Relaxed structures from a DFT study of CH2CNH adsorbed on Si-terminated CoSi2(111)

They can include metastable forms and reference structures, such as a clean host or a free molecule. Learned potentials proposed many of the starting structures, and made any amorphous part.

A slab (C2Co36H3NSi72), relaxed in rev-vdW-DF2 with the first 54 atoms held:
114
Lattice="11.3475 0 0 -5.6737 9.8272 0 0 0 27.5" pbc="T T F"
Si 0 2.184 6
Si 3.783 2.184 6
Si 7.565 2.184 6
Si -1.891 5.46 6
Si 1.891 5.46 6
Si 5.674 5.46 6
Si -3.782 8.735 6
Si 0 8.735 6
Si 3.783 8.735 6
Co 1.891 1.092 6.772
Co 5.674 1.092 6.772
Co 9.456 1.092 6.772
Co 0 4.368 6.772
Co 3.783 4.368 6.772
Co 7.565 4.368 6.772
Co -1.891 7.643 6.772
Co 1.891 7.643 6.772
Co 5.674 7.643 6.772
Si 0 0 7.544
Si 3.783 0 7.544
Si 7.565 0 7.544
Si -1.891 3.276 7.544
Si 1.891 3.276 7.544
Si 5.674 3.276 7.544
Si -3.783 6.552 7.544
Si 0 6.552 7.544
Si 3.783 6.552 7.544
Si 1.891 1.092 9.088
Si 5.674 1.092 9.088
Si 9.456 1.092 9.088
Si 0 4.368 9.088
Si 3.783 4.368 9.088
Si 7.565 4.368 9.088
Si -1.891 7.643 9.088
Si 1.891 7.643 9.088
Si 5.674 7.643 9.088
Co 0 0 9.861
Co 3.783 0 9.861
Co 7.565 0 9.861
Co -1.891 3.276 9.861
Co 1.891 3.276 9.861
Co 5.674 3.276 9.861
Co -3.783 6.552 9.861
Co 0 6.552 9.861
Co 3.783 6.552 9.861
Si 0 2.184 10.633
Si 3.783 2.184 10.633
Si 7.565 2.184 10.633
Si -1.891 5.46 10.633
Si 1.891 5.46 10.633
Si 5.674 5.46 10.633
Si -3.782 8.735 10.633
Si 0 8.735 10.633
Si 3.783 8.735 10.633
Si -1.861 3.257 12.189
Si 1.922 3.259 12.191
Si 5.698 3.259 12.189
Si -3.755 6.534 12.191
Si 0.035 6.533 12.195
Si 3.805 6.536 12.184
Si -5.652 9.803 12.195
Si -1.861 9.8 12.192
Si 1.916 9.805 12.186
Co 0.03 2.169 12.936
Co 3.807 2.159 12.926
Co 7.589 2.169 12.94
Co -1.866 5.442 12.938
Co 1.92 5.437 12.943
Co 5.697 5.449 12.942
Co -3.758 8.716 12.939
Co 0.024 8.717 12.946
Co 3.801 8.716 12.959
Si 1.913 1.076 13.707
Si 5.699 1.074 13.702
Si 9.476 1.078 13.683
Si 0.025 4.358 13.715
Si 3.807 4.352 13.693
Si 7.588 4.359 13.698
Si -1.869 7.63 13.715
Si 1.909 7.622 13.725
Si 5.687 7.631 13.707
Si 0.031 2.18 15.248
Si 3.811 2.161 15.234
Si 7.581 2.199 15.25
Si -1.873 5.443 15.246
Si 5.709 5.436 15.253
Si 1.934 5.45 15.27
Si -3.769 8.72 15.251
Si 0.023 8.72 15.269
Si 3.762 8.7 15.281
Co 1.919 1.08 16.012
Co 5.697 1.074 16.003
Co 9.475 1.088 15.967
Co 3.816 4.337 15.981
Co 0.032 4.358 16.026
Co 7.592 4.368 16.009
Co -1.88 7.637 16.025
Co 5.673 7.63 16.008
Co 1.866 7.604 16.083
Si -5.655 9.826 16.635
Si 7.583 0.068 16.717
Si -1.87 3.265 16.675
Si 1.918 3.256 16.675
Si 5.692 3.256 16.676
Si -0.048 6.514 16.675
Si -3.778 6.552 16.687
Si -1.88 9.826 16.685
Si 3.855 6.484 16.773
C 2.28 7.835 17.932
N 2.218 9.103 18.331
C 3.064 6.786 18.577
H 2.51 5.85 18.731
H 2.632 9.423 19.216
H 3.685 7.061 19.442

A slab (C2Co36H3NSi72), relaxed in rev-vdW-DF2 with the first 54 atoms held:
114
Lattice="11.3475 0 0 -5.6737 9.8272 0 0 0 27.5" pbc="T T F"
Si 0 2.184 6
Si 3.783 2.184 6
Si 7.565 2.184 6
Si -1.891 5.46 6
Si 1.891 5.46 6
Si 5.674 5.46 6
Si -3.782 8.735 6
Si 0 8.735 6
Si 3.783 8.735 6
Co 1.891 1.092 6.772
Co 5.674 1.092 6.772
Co 9.456 1.092 6.772
Co 0 4.368 6.772
Co 3.783 4.368 6.772
Co 7.565 4.368 6.772
Co -1.891 7.643 6.772
Co 1.891 7.643 6.772
Co 5.674 7.643 6.772
Si 0 0 7.544
Si 3.783 0 7.544
Si 7.565 0 7.544
Si -1.891 3.276 7.544
Si 1.891 3.276 7.544
Si 5.674 3.276 7.544
Si -3.783 6.552 7.544
Si 0 6.552 7.544
Si 3.783 6.552 7.544
Si 1.891 1.092 9.088
Si 5.674 1.092 9.088
Si 9.456 1.092 9.088
Si 0 4.368 9.088
Si 3.783 4.368 9.088
Si 7.565 4.368 9.088
Si -1.891 7.643 9.088
Si 1.891 7.643 9.088
Si 5.674 7.643 9.088
Co 0 0 9.861
Co 3.783 0 9.861
Co 7.565 0 9.861
Co -1.891 3.276 9.861
Co 1.891 3.276 9.861
Co 5.674 3.276 9.861
Co -3.783 6.552 9.861
Co 0 6.552 9.861
Co 3.783 6.552 9.861
Si 0 2.184 10.633
Si 3.783 2.184 10.633
Si 7.565 2.184 10.633
Si -1.891 5.46 10.633
Si 1.891 5.46 10.633
Si 5.674 5.46 10.633
Si -3.782 8.735 10.633
Si 0 8.735 10.633
Si 3.783 8.735 10.633
Si -1.86 3.254 12.185
Si 1.919 3.268 12.18
Si 5.703 3.26 12.194
Si 0.027 6.528 12.188
Si 3.827 6.541 12.192
Si 7.589 6.507 12.194
Si -5.652 9.814 12.192
Si -1.876 9.808 12.188
Si 1.921 9.812 12.19
Co 0.028 2.173 12.945
Co 3.801 2.173 12.94
Co 7.597 2.171 12.944
Co 1.938 5.459 12.922
Co -3.773 8.698 12.92
Co 0.017 8.719 12.93
Co 3.808 8.729 12.946
Co -1.864 5.427 12.961
Co 5.697 5.429 12.966
Si 1.907 1.067 13.671
Si 5.694 1.085 13.696
Si 9.487 1.091 13.732
Si 3.793 4.345 13.744
Si 7.589 4.348 13.741
Si 0.046 4.356 13.704
Si -1.879 7.621 13.683
Si 1.907 7.643 13.704
Si 5.681 7.62 13.722
Si 1.953 5.504 15.208
Si -3.789 8.673 15.228
Si 0.004 8.774 15.227
Si 0.045 2.201 15.258
Si 3.792 2.156 15.259
Si 7.569 2.161 15.252
Si -1.846 5.412 15.275
Si 5.673 5.401 15.29
Si 3.784 8.749 15.267
Co 1.909 1.01 15.941
Co 5.687 1.095 16.006
Co 9.49 1.14 16.042
Co 0.156 4.399 16.001
Co -1.896 7.614 15.973
Co 5.657 7.595 16.027
Co 1.874 7.658 16.018
Co 3.729 4.328 16.086
Co 7.616 4.332 16.061
Si -1.889 9.792 16.649
Si 5.676 9.787 16.646
Si 7.593 0.013 16.696
Si 5.668 3.279 16.709
Si 3.759 6.544 16.709
Si 7.567 6.537 16.684
Si -0.043 6.65 16.687
Si 1.93 3.063 16.868
Si -1.83 3.298 16.871
C -0.309 3.932 17.906
N 0.114 5.268 17.895
H 1.029 5.365 18.368
C 0.739 3.042 18.494
H 0.417 2.007 18.656
H 1.186 3.442 19.417

A slab (C2Co36H3NSi72), relaxed in rev-vdW-DF2 with the first 54 atoms held:
114
Lattice="11.3475 0 0 -5.6737 9.8272 0 0 0 27.5" pbc="T T F"
Si 0 2.184 6
Si 3.783 2.184 6
Si 7.565 2.184 6
Si -1.891 5.46 6
Si 1.891 5.46 6
Si 5.674 5.46 6
Si -3.782 8.735 6
Si 0 8.735 6
Si 3.783 8.735 6
Co 1.891 1.092 6.772
Co 5.674 1.092 6.772
Co 9.456 1.092 6.772
Co 0 4.368 6.772
Co 3.783 4.368 6.772
Co 7.565 4.368 6.772
Co -1.891 7.643 6.772
Co 1.891 7.643 6.772
Co 5.674 7.643 6.772
Si 0 0 7.544
Si 3.783 0 7.544
Si 7.565 0 7.544
Si -1.891 3.276 7.544
Si 1.891 3.276 7.544
Si 5.674 3.276 7.544
Si -3.783 6.552 7.544
Si 0 6.552 7.544
Si 3.783 6.552 7.544
Si 1.891 1.092 9.088
Si 5.674 1.092 9.088
Si 9.456 1.092 9.088
Si 0 4.368 9.088
Si 3.783 4.368 9.088
Si 7.565 4.368 9.088
Si -1.891 7.643 9.088
Si 1.891 7.643 9.088
Si 5.674 7.643 9.088
Co 0 0 9.861
Co 3.783 0 9.861
Co 7.565 0 9.861
Co -1.891 3.276 9.861
Co 1.891 3.276 9.861
Co 5.674 3.276 9.861
Co -3.783 6.552 9.861
Co 0 6.552 9.861
Co 3.783 6.552 9.861
Si 0 2.184 10.633
Si 3.783 2.184 10.633
Si 7.565 2.184 10.633
Si -1.891 5.46 10.633
Si 1.891 5.46 10.633
Si 5.674 5.46 10.633
Si -3.782 8.735 10.633
Si 0 8.735 10.633
Si 3.783 8.735 10.633
Si 3.79 0.001 12.195
Si 5.702 3.242 12.193
Si -1.861 3.255 12.192
Si 1.921 3.262 12.193
Si -3.759 6.538 12.19
Si 0.033 6.547 12.19
Si 3.817 6.532 12.182
Si -5.65 9.811 12.188
Si 1.927 9.817 12.191
Co 0.025 2.163 12.944
Co 7.599 2.163 12.947
Co -1.861 5.449 12.928
Co 5.701 5.42 12.92
Co 1.923 5.45 12.946
Co 0.016 8.746 12.919
Co 3.809 8.718 12.947
Co 3.798 2.18 12.964
Co -3.772 8.725 12.957
Si 1.907 1.08 13.736
Si 5.692 1.096 13.721
Si 9.485 1.067 13.732
Si 0.026 4.352 13.698
Si 3.801 4.37 13.744
Si 7.598 4.354 13.703
Si -1.873 7.642 13.68
Si 1.904 7.645 13.672
Si 5.684 7.61 13.703
Si -1.817 5.437 15.224
Si 5.728 5.386 15.207
Si -0.004 8.773 15.226
Si 0.022 2.192 15.252
Si 3.777 2.215 15.289
Si 7.623 2.178 15.267
Si 1.906 5.465 15.266
Si -3.801 8.722 15.272
Si 3.82 8.69 15.26
Co 1.854 7.669 15.942
Co 9.526 1.041 16.043
Co 5.685 1.132 16.026
Co 0.037 4.354 16.009
Co 7.627 4.378 16.017
Co 5.662 7.495 16
Co -1.87 7.664 15.97
Co 1.879 1.069 16.057
Co 3.819 4.437 16.086
Si 7.564 0.021 16.65
Si 0.003 6.569 16.649
Si 3.804 0.008 16.675
Si -1.865 3.247 16.699
Si 1.931 3.284 16.711
Si 5.71 3.301 16.708
Si -3.641 6.545 16.679
Si 3.614 6.623 16.874
Si 5.704 9.766 16.871
N 6.436 7.098 17.895
C 5.492 8.132 17.904
H 6.064 6.258 18.369
C 4.196 7.67 18.492
H 3.462 8.47 18.645
H 4.316 7.093 19.421
